Relaxed structures from a DFT study of these cases:
- bis(cyclopentadienyl)dimethylhafnium adsorbed on Si(100)-(2×1), with one H on each dimer atom
- the reaction Si-H* + HfCp2Me2 → Si-Hf(C5H5)2Me* + CH4 (HfCp2Me2 = bis(cyclopentadienyl)dimethylhafnium) on Si(100)-(2×1), with one H on each dimer atom
- the reaction Si-H* + HfCp2Me2 → Si-Me* + HfH(C5H5)2Me (HfCp2Me2 = bis(cyclopentadienyl)dimethylhafnium) on Si(100)-(2×1), with one H on each dimer atom
- the reaction HfCp2Me2 → Hf(C5H5)2Me* + Me* (opening one of the surface's Si-Si bonds; HfCp2Me2 = bis(cyclopentadienyl)dimethylhafnium) on Si(100)-(2×1), with one H on each dimer atom

They can include metastable forms and reference structures, such as a clean host or a free molecule. Learned potentials proposed many of the starting structures, and made any amorphous part.

A slab (C12H40HfSi56), relaxed in r2SCAN+rVV10 with the first 32 atoms held:
109
Lattice="10.8715 0 0 0 10.8715 0 0 0 32.5" pbc="T T F"
H 0.806 0.806 6.006
H 6.239 0.804 6
H 1.912 1.912 6.006
H 7.35 1.914 6
H 3.524 3.524 6.006
H 8.957 3.522 6
H 4.63 4.63 6.006
H 10.068 4.632 6
H 0.804 6.239 6
H 6.242 6.242 6.006
H 7.348 7.348 6.006
H 1.914 7.35 6
H 3.522 8.957 6
H 8.959 8.959 6.006
H 4.632 10.068 6
H 10.066 10.066 6.006
Si 0 0 6.928
Si 5.436 0 6.928
Si 2.718 2.718 6.928
Si 8.154 2.718 6.928
Si 0 5.436 6.928
Si 5.436 5.436 6.928
Si 2.718 8.154 6.928
Si 8.154 8.154 6.928
Si 4.077 1.359 8.287
Si 9.513 1.359 8.287
Si 1.359 4.077 8.287
Si 6.795 4.077 8.287
Si 4.077 6.795 8.287
Si 9.513 6.795 8.287
Si 1.359 9.513 8.287
Si 6.795 9.513 8.287
Si 8.131 0.023 9.645
Si 5.457 2.696 9.644
Si 10.849 2.742 9.644
Si 8.18 5.413 9.642
Si 2.694 5.459 9.645
Si 0.024 8.129 9.643
Si 5.413 8.177 9.643
Si 2.741 10.85 9.643
Si 1.36 1.361 10.918
Si 4.074 4.076 10.921
Si 6.799 6.796 10.913
Si 9.513 9.509 10.917
Si 6.793 1.36 11.083
Si 9.517 4.081 11.084
Si 1.356 6.793 11.088
Si 4.074 9.513 11.082
Si 2.714 2.719 12.242
Si 5.441 5.436 12.226
Si 8.157 8.149 12.236
Si 0.002 10.869 12.227
Si 5.431 0 12.481
Si 8.155 2.723 12.477
Si 0 5.437 12.497
Si 2.715 8.155 12.484
Si 9.587 1.284 13.709
Si 3.997 1.429 13.728
Si 1.433 4 13.743
Si 6.724 4.157 13.72
Si 4.16 6.722 13.713
Si 9.433 6.87 13.741
Si 6.868 9.437 13.717
Si 1.281 9.591 13.728
Si 0.497 2.2 14.943
Si 4.941 3.217 14.934
Si 3.249 4.925 14.927
Si 5.942 7.65 14.939
Si 10.35 8.677 14.939
Si 8.651 10.377 14.931
Si 2.208 0.504 14.955
Si 7.641 5.942 14.956
H 0.086 2.553 16.333
H 5.315 2.849 16.333
H 2.917 5.311 16.326
H 5.557 8.041 16.328
H 10.71 8.332 16.341
H 8.277 10.758 16.326
H 2.582 0.126 16.35
H 7.998 5.56 16.352
H 0.543 5.475 16.603
H 2.099 7.658 16.845
H 2.079 3.174 17.445
C 0.108 5.499 17.61
H 10.299 6.359 17.634
H 10.374 4.594 17.718
C 2.281 7.691 17.909
H 4.29 6.756 18.095
C 2.248 3.407 18.485
H 4.282 4.303 18.471
C 3.429 7.2 18.569
H 0.418 8.611 18.702
C 1.399 8.201 18.887
C 3.4 4.02 19.023
Hf 1.57 5.701 19.307
H 0.344 2.771 19.44
C 1.334 3.187 19.539
C 3.258 7.415 19.96
C 2.005 8.04 20.152
C 3.198 4.174 20.419
C 1.924 3.649 20.735
H 10.24 6.812 20.669
H 3.968 7.165 20.733
H 10.207 5.056 20.889
C 10.861 5.935 20.88
H 3.902 4.598 21.118
H 1.574 8.32 21.1
H 1.47 3.634 21.713
H 0.372 6.055 21.9

A slab (C12H40HfSi56), relaxed in r2SCAN+rVV10 with the first 32 atoms held:
109
Lattice="10.8715 0 0 0 10.8715 0 0 0 32.5" pbc="T T F"
H 0.806 0.806 6.006
H 6.239 0.804 6
H 1.912 1.912 6.006
H 7.35 1.914 6
H 3.524 3.524 6.006
H 8.957 3.522 6
H 4.63 4.63 6.006
H 10.068 4.632 6
H 0.804 6.239 6
H 6.242 6.242 6.006
H 7.348 7.348 6.006
H 1.914 7.35 6
H 3.522 8.957 6
H 8.959 8.959 6.006
H 4.632 10.068 6
H 10.066 10.066 6.006
Si 0 0 6.928
Si 5.436 0 6.928
Si 2.718 2.718 6.928
Si 8.154 2.718 6.928
Si 0 5.436 6.928
Si 5.436 5.436 6.928
Si 2.718 8.154 6.928
Si 8.154 8.154 6.928
Si 4.077 1.359 8.287
Si 9.513 1.359 8.287
Si 1.359 4.077 8.287
Si 6.795 4.077 8.287
Si 4.077 6.795 8.287
Si 9.513 6.795 8.287
Si 1.359 9.513 8.287
Si 6.795 9.513 8.287
Si 8.13 0.023 9.643
Si 5.459 2.695 9.643
Si 10.849 2.741 9.644
Si 8.176 5.414 9.644
Si 2.695 5.46 9.643
Si 0.023 8.131 9.643
Si 5.413 8.177 9.645
Si 2.744 10.846 9.643
Si 1.362 1.357 10.913
Si 4.078 4.079 10.916
Si 6.794 6.796 10.921
Si 9.51 9.511 10.916
Si 6.793 1.358 11.084
Si 9.511 4.078 11.083
Si 1.361 6.797 11.084
Si 4.078 9.512 11.087
Si 2.72 2.717 12.226
Si 5.436 5.436 12.237
Si 8.153 8.155 12.238
Si 0.001 10.87 12.226
Si 8.15 2.719 12.481
Si -0.001 5.44 12.481
Si 2.72 8.153 12.489
Si 5.437 10.87 12.489
Si 9.588 1.282 13.711
Si 4.004 1.441 13.723
Si 1.436 4.002 13.711
Si 6.717 4.151 13.727
Si 4.153 6.716 13.733
Si 9.439 6.873 13.728
Si 6.873 9.437 13.736
Si 1.278 9.586 13.723
Si 2.198 0.521 14.918
Si 0.498 2.22 14.929
Si 3.22 4.92 14.94
Si 7.656 5.934 14.946
Si 5.954 7.635 14.947
Si 8.67 10.371 14.941
Si 4.93 3.224 14.953
Si 10.366 8.66 14.953
H 2.563 0.157 16.315
H 0.128 2.59 16.328
H 5.306 2.845 16.346
H 2.812 5.285 16.327
H 8.03 5.56 16.342
H 5.587 7.997 16.349
H 10.745 8.284 16.347
H 8.307 10.779 16.328
H 3.125 8.632 16.691
H 4.949 10.434 16.681
C 2.848 8.419 17.713
C 5.179 10.709 17.7
H 3.85 6.471 18.107
H 7.107 9.664 18.079
H 3.456 1.137 18.273
H 1.59 10.176 18.274
C 6.326 10.321 18.428
C 4.39 0.667 18.54
C 3.212 7.27 18.45
C 2.04 9.234 18.548
H 6.285 7.263 18.798
Hf 4.336 9.245 19.535
C 6.246 0.031 19.712
C 2.637 7.375 19.735
C 5.899 7.649 19.749
C 5.057 0.788 19.779
C 1.907 8.582 19.793
H 5.501 6.79 20.299
H 6.761 8.034 20.305
H 2.766 6.674 20.545
H 6.951 10.759 20.516
H 4.705 1.337 20.638
H 1.37 8.956 20.651
C 4.009 9.592 21.724
H 3.261 10.359 21.952
H 3.676 8.671 22.214
H 4.941 9.908 22.205

A slab (C12H40HfSi56), relaxed in r2SCAN+rVV10 with the first 32 atoms held:
109
Lattice="10.8715 0 0 0 10.8715 0 0 0 32.5" pbc="T T F"
H 0.806 0.806 6.006
H 6.239 0.804 6
H 1.912 1.912 6.006
H 7.35 1.914 6
H 3.524 3.524 6.006
H 8.957 3.522 6
H 4.63 4.63 6.006
H 10.068 4.632 6
H 0.804 6.239 6
H 6.242 6.242 6.006
H 7.348 7.348 6.006
H 1.914 7.35 6
H 3.522 8.957 6
H 8.959 8.959 6.006
H 4.632 10.068 6
H 10.066 10.066 6.006
Si 0 0 6.928
Si 5.436 0 6.928
Si 2.718 2.718 6.928
Si 8.154 2.718 6.928
Si 0 5.436 6.928
Si 5.436 5.436 6.928
Si 2.718 8.154 6.928
Si 8.154 8.154 6.928
Si 4.077 1.359 8.287
Si 9.513 1.359 8.287
Si 1.359 4.077 8.287
Si 6.795 4.077 8.287
Si 4.077 6.795 8.287
Si 9.513 6.795 8.287
Si 1.359 9.513 8.287
Si 6.795 9.513 8.287
Si 8.13 0.024 9.643
Si 5.459 2.695 9.644
Si 10.849 2.741 9.645
Si 8.179 5.411 9.643
Si 2.694 5.459 9.643
Si 0.023 8.131 9.644
Si 5.413 8.177 9.644
Si 2.74 10.85 9.644
Si 1.358 1.36 10.922
Si 4.074 4.076 10.916
Si 6.797 6.793 10.914
Si 9.514 9.516 10.917
Si 6.796 1.361 11.084
Si 9.514 4.076 11.087
Si 1.358 6.794 11.084
Si 4.075 9.514 11.083
Si 10.87 0.001 12.239
Si 2.718 2.719 12.238
Si 5.436 5.434 12.226
Si 8.156 8.154 12.227
Si 5.435 0.004 12.482
Si 8.156 2.717 12.489
Si 0.001 5.434 12.489
Si 2.714 8.155 12.482
Si 9.588 1.282 13.737
Si 4.003 1.438 13.728
Si 1.438 4.001 13.734
Si 6.712 4.15 13.723
Si 4.152 6.718 13.713
Si 9.44 6.877 13.723
Si 6.871 9.438 13.713
Si 1.28 9.587 13.729
Si 2.219 0.499 14.947
Si 0.519 2.201 14.949
Si 3.233 4.934 14.942
Si 7.633 5.956 14.917
Si 5.934 7.656 14.93
Si 8.655 10.357 14.944
Si 4.93 3.225 14.954
Si 10.365 8.66 14.954
H 2.593 0.126 16.344
H 5.309 2.848 16.347
H 2.867 5.339 16.329
H 7.998 5.589 16.313
H 5.565 8.025 16.33
H 10.741 8.281 16.348
H 8.248 10.72 16.331
H 0.158 2.568 16.351
H 8.599 3.212 16.68
H 10.399 5.035 16.695
C 8.314 2.987 17.697
C 10.6 5.322 17.717
H 9.361 1.064 18.098
H 1.675 4.329 18.142
H 7.004 4.71 18.248
H 8.832 6.578 18.248
C 8.698 1.845 18.435
C 7.475 3.779 18.525
C 0.87 4.967 18.471
C 9.772 6.134 18.536
H 0.891 1.898 18.855
Hf 9.756 3.845 19.544
C 8.104 1.931 19.712
C 0.747 5.552 19.75
C 0.481 2.289 19.794
C 7.343 3.118 19.766
C 10.409 6.278 19.789
H 0.093 1.429 20.35
H 1.325 2.699 20.359
H 8.24 1.229 20.522
H 6.783 3.473 20.618
H 1.44 5.433 20.569
H 10.025 6.822 20.637
C 9.382 4.19 21.726
H 8.615 4.94 21.947
H 9.065 3.262 22.212
H 10.302 4.526 22.217

A slab (C12H40HfSi56), relaxed in r2SCAN+rVV10 with the first 32 atoms held:
109
Lattice="10.8715 0 0 0 10.8715 0 0 0 32.5" pbc="T T F"
H 0.806 0.806 6.006
H 6.239 0.804 6
H 1.912 1.912 6.006
H 7.35 1.914 6
H 3.524 3.524 6.006
H 8.957 3.522 6
H 4.63 4.63 6.006
H 10.068 4.632 6
H 0.804 6.239 6
H 6.242 6.242 6.006
H 7.348 7.348 6.006
H 1.914 7.35 6
H 3.522 8.957 6
H 8.959 8.959 6.006
H 4.632 10.068 6
H 10.066 10.066 6.006
Si 0 0 6.928
Si 5.436 0 6.928
Si 2.718 2.718 6.928
Si 8.154 2.718 6.928
Si 0 5.436 6.928
Si 5.436 5.436 6.928
Si 2.718 8.154 6.928
Si 8.154 8.154 6.928
Si 4.077 1.359 8.287
Si 9.513 1.359 8.287
Si 1.359 4.077 8.287
Si 6.795 4.077 8.287
Si 4.077 6.795 8.287
Si 9.513 6.795 8.287
Si 1.359 9.513 8.287
Si 6.795 9.513 8.287
Si 8.13 0.025 9.643
Si 5.459 2.697 9.643
Si 10.847 2.741 9.645
Si 8.175 5.413 9.644
Si 2.695 5.46 9.644
Si 0.026 8.131 9.642
Si 5.413 8.176 9.645
Si 2.741 10.846 9.643
Si 1.358 1.355 10.916
Si 4.078 4.079 10.918
Si 6.793 6.793 10.922
Si 9.517 9.514 10.912
Si 6.794 1.361 11.083
Si 9.509 4.077 11.084
Si 1.361 6.797 11.085
Si 4.076 9.511 11.087
Si 2.719 2.714 12.225
Si 5.432 5.436 12.243
Si 8.162 8.154 12.225
Si 0 10.87 12.235
Si 5.434 0.004 12.482
Si 8.149 2.719 12.488
Si -0.001 5.438 12.479
Si 2.718 8.154 12.493
Si 9.587 1.282 13.725
Si 4 1.439 13.725
Si 1.435 3.999 13.708
Si 6.712 4.151 13.735
Si 4.15 6.718 13.742
Si 9.441 6.874 13.723
Si 6.881 9.441 13.709
Si 1.28 9.59 13.733
Si 2.204 0.517 14.941
Si 0.504 2.219 14.936
Si 3.212 4.917 14.945
Si 7.654 5.942 14.94
Si 5.96 7.656 14.93
Si 8.662 10.363 14.944
Si 4.923 3.221 14.959
Si 10.366 8.658 14.956
H 2.567 0.155 16.341
H 0.13 2.603 16.33
H 5.297 2.831 16.35
H 2.783 5.273 16.327
H 8.041 5.563 16.332
H 5.612 8.072 16.319
H 8.274 10.744 16.336
H 10.742 8.278 16.35
H 3.27 7.579 16.833
H 5.344 5.803 17.285
C 3.097 7.944 17.834
H 4.114 9.922 17.83
H 7.612 7.114 18.11
H 6.582 9.589 18.105
C 5.121 5.596 18.339
H 4.219 4.976 18.351
C 3.551 9.171 18.362
H 5.95 4.989 18.722
H 1.964 6.275 18.771
C 2.403 7.257 18.856
C 7.264 7.658 18.974
C 6.702 8.954 18.97
Hf 4.83 7.427 19.608
C 3.134 9.245 19.715
C 2.417 8.063 20.013
C 7.253 7.183 20.303
C 6.351 9.282 20.304
H 3.314 10.066 20.392
H 7.579 6.207 20.629
H 5.911 10.211 20.633
H 1.98 7.811 20.966
C 6.697 8.187 21.126
H 3.464 5.664 21.325
C 4.338 6.305 21.484
H 5.177 5.662 21.77
H 6.537 8.115 22.191
H 4.113 6.937 22.35

A slab (C12H40HfSi56), relaxed in r2SCAN+rVV10 with the first 32 atoms held:
109
Lattice="10.8715 0 0 0 10.8715 0 0 0 32.5" pbc="T T F"
H 0.806 0.806 6.006
H 6.239 0.804 6
H 1.912 1.912 6.006
H 7.35 1.914 6
H 3.524 3.524 6.006
H 8.957 3.522 6
H 4.63 4.63 6.006
H 10.068 4.632 6
H 0.804 6.239 6
H 6.242 6.242 6.006
H 7.348 7.348 6.006
H 1.914 7.35 6
H 3.522 8.957 6
H 8.959 8.959 6.006
H 4.632 10.068 6
H 10.066 10.066 6.006
Si 0 0 6.928
Si 5.436 0 6.928
Si 2.718 2.718 6.928
Si 8.154 2.718 6.928
Si 0 5.436 6.928
Si 5.436 5.436 6.928
Si 2.718 8.154 6.928
Si 8.154 8.154 6.928
Si 4.077 1.359 8.287
Si 9.513 1.359 8.287
Si 1.359 4.077 8.287
Si 6.795 4.077 8.287
Si 4.077 6.795 8.287
Si 9.513 6.795 8.287
Si 1.359 9.513 8.287
Si 6.795 9.513 8.287
Si 8.13 0.024 9.646
Si 5.459 2.696 9.644
Si 10.848 2.741 9.644
Si 8.177 5.411 9.641
Si 2.695 5.459 9.645
Si 0.024 8.131 9.644
Si 5.412 8.178 9.643
Si 2.741 10.849 9.642
Si 1.361 1.36 10.916
Si 4.077 4.077 10.92
Si 6.793 6.791 10.912
Si 9.514 9.514 10.919
Si 6.794 1.361 11.086
Si 9.511 4.076 11.083
Si 1.359 6.796 11.086
Si 4.076 9.515 11.082
Si 0.004 0.003 12.234
Si 2.718 2.717 12.235
Si 5.437 5.437 12.235
Si 8.154 8.146 12.225
Si 5.43 0.005 12.485
Si 8.151 2.722 12.489
Si 10.87 5.434 12.483
Si 2.719 8.158 12.485
Si 9.594 1.289 13.724
Si 3.998 1.439 13.736
Si 1.433 3.999 13.722
Si 6.714 4.156 13.734
Si 4.152 6.721 13.724
Si 9.433 6.867 13.724
Si 6.867 9.43 13.707
Si 1.288 9.595 13.729
Si 3.217 4.936 14.94
Si 5.944 7.648 14.941
Si 10.369 8.656 14.934
Si 8.665 10.352 14.908
Si 2.209 0.511 14.96
Si 0.507 2.217 14.954
Si 4.919 3.236 14.953
Si 7.647 5.944 14.954
H 0.125 2.614 16.341
H 2.836 5.318 16.333
H 5.564 8.039 16.332
H 10.733 8.287 16.336
H 8.278 10.699 16.3
H 2.59 0.13 16.352
H 5.282 2.876 16.353
H 8.024 5.572 16.35
H 8.254 2.045 17.135
H 6.171 0.35 17.262
H 8.311 8.583 17.583
H 10.269 10.86 17.668
C 7.592 1.911 17.978
C 6.505 1.008 18.05
H 10.444 1.474 18.603
C 8.098 8.682 18.638
C 10.177 0.415 18.674
H 5.9 9.011 18.673
C 7.685 2.582 19.215
C 6.83 8.91 19.212
C 5.919 1.136 19.336
H 0.069 10.796 19.291
H 8.441 3.303 19.487
H 10.11 8.465 19.564
Hf 8.179 0.124 19.661
H 5.064 0.587 19.7
C 9.049 8.619 19.685
C 6.65 2.109 20.052
C 6.996 9.012 20.612
C 8.369 8.817 20.904
H 6.471 2.415 21.071
H 6.215 9.199 21.333
C 8.844 0.798 21.692
H 9.101 1.862 21.699
H 8.813 8.838 21.886
H 9.74 0.242 21.99
H 8.101 0.643 22.483

A slab (C12H40HfSi56), relaxed in r2SCAN+rVV10 with the first 32 atoms held:
109
Lattice="10.8715 0 0 0 10.8715 0 0 0 32.5" pbc="T T F"
H 0.806 0.806 6.006
H 6.239 0.804 6
H 1.912 1.912 6.006
H 7.35 1.914 6
H 3.524 3.524 6.006
H 8.957 3.522 6
H 4.63 4.63 6.006
H 10.068 4.632 6
H 0.804 6.239 6
H 6.242 6.242 6.006
H 7.348 7.348 6.006
H 1.914 7.35 6
H 3.522 8.957 6
H 8.959 8.959 6.006
H 4.632 10.068 6
H 10.066 10.066 6.006
Si 0 0 6.928
Si 5.436 0 6.928
Si 2.718 2.718 6.928
Si 8.154 2.718 6.928
Si 0 5.436 6.928
Si 5.436 5.436 6.928
Si 2.718 8.154 6.928
Si 8.154 8.154 6.928
Si 4.077 1.359 8.287
Si 9.513 1.359 8.287
Si 1.359 4.077 8.287
Si 6.795 4.077 8.287
Si 4.077 6.795 8.287
Si 9.513 6.795 8.287
Si 1.359 9.513 8.287
Si 6.795 9.513 8.287
Si 8.127 0.023 9.643
Si 5.458 2.692 9.644
Si 10.85 2.741 9.643
Si 8.177 5.415 9.644
Si 2.695 5.457 9.643
Si 0.021 8.131 9.644
Si 5.414 8.18 9.643
Si 2.745 10.849 9.644
Si 1.365 1.362 10.916
Si 4.075 4.073 10.918
Si 6.797 6.802 10.919
Si 9.504 9.51 10.917
Si 6.789 1.353 11.088
Si 9.512 4.075 11.081
Si 1.36 6.794 11.08
Si 4.086 9.519 11.087
Si 10.87 0.001 12.216
Si 2.722 2.714 12.244
Si 5.436 5.438 12.222
Si 8.146 8.162 12.249
Si 5.439 0 12.51
Si 8.15 2.713 12.478
Si 0 5.433 12.479
Si 2.726 8.155 12.472
Si 9.591 1.28 13.711
Si 1.432 4.004 13.725
Si 6.714 4.151 13.71
Si 4.154 6.719 13.714
Si 9.44 6.865 13.721
Si 1.285 9.588 13.697
Si 4.001 1.437 13.752
Si 6.873 9.439 13.768
Si 2.184 0.507 14.928
Si 0.494 2.216 14.936
Si 4.922 3.251 14.942
Si 3.217 4.944 14.941
Si 7.652 5.928 14.934
Si 5.945 7.624 14.949
Si 10.388 8.649 14.928
Si 8.698 10.356 14.946
H 2.504 0.098 16.323
H 0.111 2.579 16.334
H 5.319 2.932 16.34
H 2.846 5.332 16.334
H 8.025 5.541 16.329
H 10.78 8.28 16.322
H 5.553 7.937 16.354
H 4.77 10.697 16.442
H 8.409 10.74 16.356
H 6.179 0.868 16.706
C 5.573 0.071 17.145
H 6.213 10.056 17.212
H 3.421 9.066 17.603
H 2.711 1.94 17.759
H 3.876 3.173 18.251
H 6.68 3.054 18.408
C 3.36 2.267 18.581
C 3.447 9.405 18.627
H 7.917 0.698 18.699
H 1.703 10.779 18.752
Hf 4.769 0.618 19.167
C 2.544 10.303 19.231
C 6.588 2.391 19.256
C 7.234 1.145 19.404
H 2.693 2.558 19.401
H 5.251 8.375 19.43
C 4.415 9.038 19.593
C 5.761 2.596 20.382
C 6.792 0.565 20.614
H 5.123 3.448 20.551
C 2.951 10.494 20.575
C 4.094 9.696 20.801
H 7.103 10.481 21.009
C 5.878 1.466 21.221
H 2.47 0.266 21.296
H 4.643 9.624 21.728
H 5.369 1.318 22.162

A slab (C11H36HfSi56), relaxed in r2SCAN+rVV10 with the first 32 atoms held:
104
Lattice="10.8715 0 0 0 10.8715 0 0 0 32.5" pbc="T T F"
H 0.806 0.806 6.006
H 6.239 0.804 6
H 1.912 1.912 6.006
H 7.35 1.914 6
H 3.524 3.524 6.006
H 8.957 3.522 6
H 4.63 4.63 6.006
H 10.068 4.632 6
H 0.804 6.239 6
H 6.242 6.242 6.006
H 7.348 7.348 6.006
H 1.914 7.35 6
H 3.522 8.957 6
H 8.959 8.959 6.006
H 4.632 10.068 6
H 10.066 10.066 6.006
Si 0 0 6.928
Si 5.436 0 6.928
Si 2.718 2.718 6.928
Si 8.154 2.718 6.928
Si 0 5.436 6.928
Si 5.436 5.436 6.928
Si 2.718 8.154 6.928
Si 8.154 8.154 6.928
Si 4.077 1.359 8.287
Si 9.513 1.359 8.287
Si 1.359 4.077 8.287
Si 6.795 4.077 8.287
Si 4.077 6.795 8.287
Si 9.513 6.795 8.287
Si 1.359 9.513 8.287
Si 6.795 9.513 8.287
Si 8.133 0.028 9.643
Si 5.463 2.697 9.649
Si 10.849 2.739 9.647
Si 8.184 5.405 9.643
Si 2.693 5.457 9.641
Si 0.021 8.129 9.648
Si 5.411 8.179 9.638
Si 2.736 10.854 9.641
Si 1.357 1.36 10.927
Si 4.068 4.073 10.919
Si 6.796 6.791 10.899
Si 9.518 9.526 10.92
Si 6.819 1.376 11.091
Si 9.514 4.067 11.097
Si 1.343 6.772 11.085
Si 4.074 9.52 11.071
Si 2.706 2.724 12.247
Si 5.44 5.434 12.215
Si 8.15 8.155 12.206
Si 10.867 0.015 12.255
Si 2.702 8.151 12.446
Si 5.44 0.021 12.454
Si 8.184 2.715 12.535
Si 0.004 5.398 12.515
Si 4.014 1.442 13.707
Si 6.713 4.168 13.735
Si 4.133 6.724 13.668
Si 9.414 6.86 13.702
Si 6.864 9.455 13.677
Si 1.286 9.573 13.706
Si 9.654 1.301 13.811
Si 1.408 3.928 13.793
Si 2.249 0.476 14.908
Si 4.917 3.241 14.944
Si 3.215 4.953 14.908
Si 7.575 6.022 14.915
Si 5.883 7.702 14.882
Si 10.356 8.635 14.908
Si 8.653 10.347 14.916
Si 0.55 2.166 15.189
H 0.062 5.157 16.126
H 2.741 0.002 16.238
H 5.299 2.869 16.341
H 2.868 5.423 16.283
H 7.87 5.767 16.349
H 5.508 8.076 16.281
H 10.723 8.228 16.301
H 8.235 10.66 16.316
H 8.733 3.644 16.464
H 0.02 10.452 16.969
C 10.547 4.799 17.068
C 9.375 4.016 17.247
H 2.865 3.992 17.809
C 0.08 0.096 17.914
H 3.169 2.263 18.011
Hf 0.392 2.569 17.964
H 8.832 0.653 18.315
C 2.53 3.095 18.331
C 0.238 5.04 18.335
H 2.25 0.01 18.385
H 1.14 5.596 18.533
C 9.863 0.651 18.632
C 9.208 3.79 18.623
C 1.253 0.299 18.674
H 8.407 3.228 19.076
C 10.302 4.389 19.302
H 2.74 3.251 19.397
C 10.372 1.188 19.839
C 0.896 0.976 19.86
H 10.463 4.393 20.37
H 1.576 1.292 20.635
H 9.795 1.68 20.607

A slab (C11H36HfSi56), relaxed in r2SCAN+rVV10 with the first 32 atoms held:
104
Lattice="10.8715 0 0 0 10.8715 0 0 0 32.5" pbc="T T F"
H 0.806 0.806 6.006
H 6.239 0.804 6
H 1.912 1.912 6.006
H 7.35 1.914 6
H 3.524 3.524 6.006
H 8.957 3.522 6
H 4.63 4.63 6.006
H 10.068 4.632 6
H 0.804 6.239 6
H 6.242 6.242 6.006
H 7.348 7.348 6.006
H 1.914 7.35 6
H 3.522 8.957 6
H 8.959 8.959 6.006
H 4.632 10.068 6
H 10.066 10.066 6.006
Si 0 0 6.928
Si 5.436 0 6.928
Si 2.718 2.718 6.928
Si 8.154 2.718 6.928
Si 0 5.436 6.928
Si 5.436 5.436 6.928
Si 2.718 8.154 6.928
Si 8.154 8.154 6.928
Si 4.077 1.359 8.287
Si 9.513 1.359 8.287
Si 1.359 4.077 8.287
Si 6.795 4.077 8.287
Si 4.077 6.795 8.287
Si 9.513 6.795 8.287
Si 1.359 9.513 8.287
Si 6.795 9.513 8.287
Si 8.132 0.028 9.642
Si 5.463 2.696 9.649
Si 10.849 2.739 9.646
Si 8.184 5.404 9.643
Si 2.693 5.457 9.641
Si 0.021 8.13 9.648
Si 5.41 8.179 9.637
Si 2.736 10.854 9.641
Si 1.357 1.36 10.926
Si 4.068 4.074 10.917
Si 6.796 6.791 10.898
Si 9.519 9.528 10.919
Si 6.818 1.374 11.091
Si 9.514 4.067 11.096
Si 1.346 6.774 11.085
Si 4.074 9.519 11.071
Si 2.705 2.724 12.245
Si 5.44 5.433 12.213
Si 8.149 8.156 12.203
Si 10.867 0.017 12.256
Si 2.703 8.152 12.449
Si 5.439 0.019 12.456
Si 8.184 2.713 12.531
Si 0.006 5.399 12.511
Si 4.011 1.442 13.706
Si 6.714 4.164 13.729
Si 4.136 6.724 13.671
Si 9.416 6.862 13.695
Si 6.864 9.451 13.677
Si 1.285 9.576 13.707
Si 9.652 1.303 13.812
Si 1.409 3.93 13.79
Si 2.242 0.482 14.91
Si 4.919 3.24 14.939
Si 3.217 4.95 14.906
Si 7.585 6.011 14.908
Si 5.891 7.693 14.885
Si 10.356 8.635 14.907
Si 8.651 10.347 14.915
Si 0.543 2.179 15.191
H 10.748 5.075 16.06
H 2.741 0.007 16.236
H 5.303 2.867 16.336
H 2.874 5.413 16.285
H 7.894 5.746 16.337
H 5.518 8.067 16.284
H 10.722 8.228 16.3
H 8.232 10.659 16.316
H 8.59 3.648 16.806
H 10.771 10.492 16.95
C 10.504 4.774 17.068
C 9.35 4.043 17.464
H 2.946 3.882 17.763
C 0.004 0.119 17.899
H 3.194 2.154 18.037
Hf 0.416 2.576 17.973
C 0.38 5.067 18.224
C 2.578 3.016 18.316
H 1.315 5.603 18.255
H 2.178 10.804 18.317
H 8.791 0.762 18.358
C 1.202 0.261 18.633
C 9.829 0.71 18.65
C 9.379 3.911 18.862
C 10.574 4.507 19.336
H 2.781 3.213 19.377
H 8.636 3.409 19.46
C 0.903 0.933 19.836
C 10.389 1.205 19.853
H 0.022 4.562 20.366
H 1.614 1.208 20.6
H 9.855 1.704 20.646

A slab (CH26Si56), relaxed in r2SCAN+rVV10 with the first 32 atoms held:
83
Lattice="10.8715 0 0 0 10.8715 0 0 0 32.5" pbc="T T F"
H 0.806 0.806 6.005
H 6.239 0.804 6
H 1.912 1.912 6.005
H 7.35 1.914 6
H 3.524 3.524 6.005
H 8.957 3.522 6
H 4.63 4.63 6.005
H 10.068 4.632 6
H 0.804 6.239 6
H 6.242 6.242 6.005
H 7.348 7.348 6.005
H 1.914 7.35 6
H 3.522 8.957 6
H 8.959 8.959 6.005
H 4.632 10.068 6
H 10.066 10.066 6.005
Si 0 0 6.928
Si 5.436 0 6.928
Si 2.718 2.718 6.928
Si 8.154 2.718 6.928
Si 0 5.436 6.928
Si 5.436 5.436 6.928
Si 2.718 8.154 6.928
Si 8.154 8.154 6.928
Si 4.077 1.359 8.287
Si 9.513 1.359 8.287
Si 1.359 4.077 8.287
Si 6.795 4.077 8.287
Si 4.077 6.795 8.287
Si 9.513 6.795 8.287
Si 1.359 9.513 8.287
Si 6.795 9.513 8.287
Si 8.13 0.023 9.643
Si 5.459 2.695 9.643
Si 10.848 2.741 9.643
Si 8.177 5.413 9.643
Si 2.695 5.459 9.643
Si 0.024 8.13 9.643
Si 5.412 8.177 9.643
Si 2.741 10.848 9.643
Si 1.358 1.358 10.917
Si 4.077 4.077 10.917
Si 6.795 6.796 10.917
Si 9.513 9.512 10.916
Si 6.795 1.359 11.084
Si 9.512 4.077 11.084
Si 1.359 6.794 11.084
Si 4.076 9.513 11.084
Si 2.718 2.717 12.232
Si 5.436 5.436 12.232
Si 8.155 8.154 12.232
Si 10.87 10.87 12.233
Si 8.156 2.716 12.485
Si 0 5.436 12.485
Si 2.718 8.154 12.485
Si 5.437 10.869 12.485
Si 9.582 1.273 13.726
Si 4 1.434 13.723
Si 1.435 3.999 13.724
Si 6.72 4.154 13.724
Si 4.154 6.718 13.724
Si 9.438 6.874 13.725
Si 6.881 9.442 13.725
Si 1.28 9.587 13.726
Si 2.209 0.507 14.941
Si 0.504 2.208 14.938
Si 4.928 3.226 14.94
Si 3.225 4.928 14.943
Si 7.647 5.946 14.941
Si 5.945 7.65 14.938
Si 10.355 8.671 14.942
Si 8.648 10.376 14.979
H 2.586 0.132 16.337
H 0.134 2.588 16.335
H 5.304 2.848 16.336
H 2.849 5.304 16.338
H 8.023 5.571 16.338
H 5.566 8.022 16.335
H 10.735 8.288 16.336
H 7.361 0.733 16.716
C 8.159 10.858 16.735
H 9.011 0.409 17.271
H 7.801 9.988 17.289
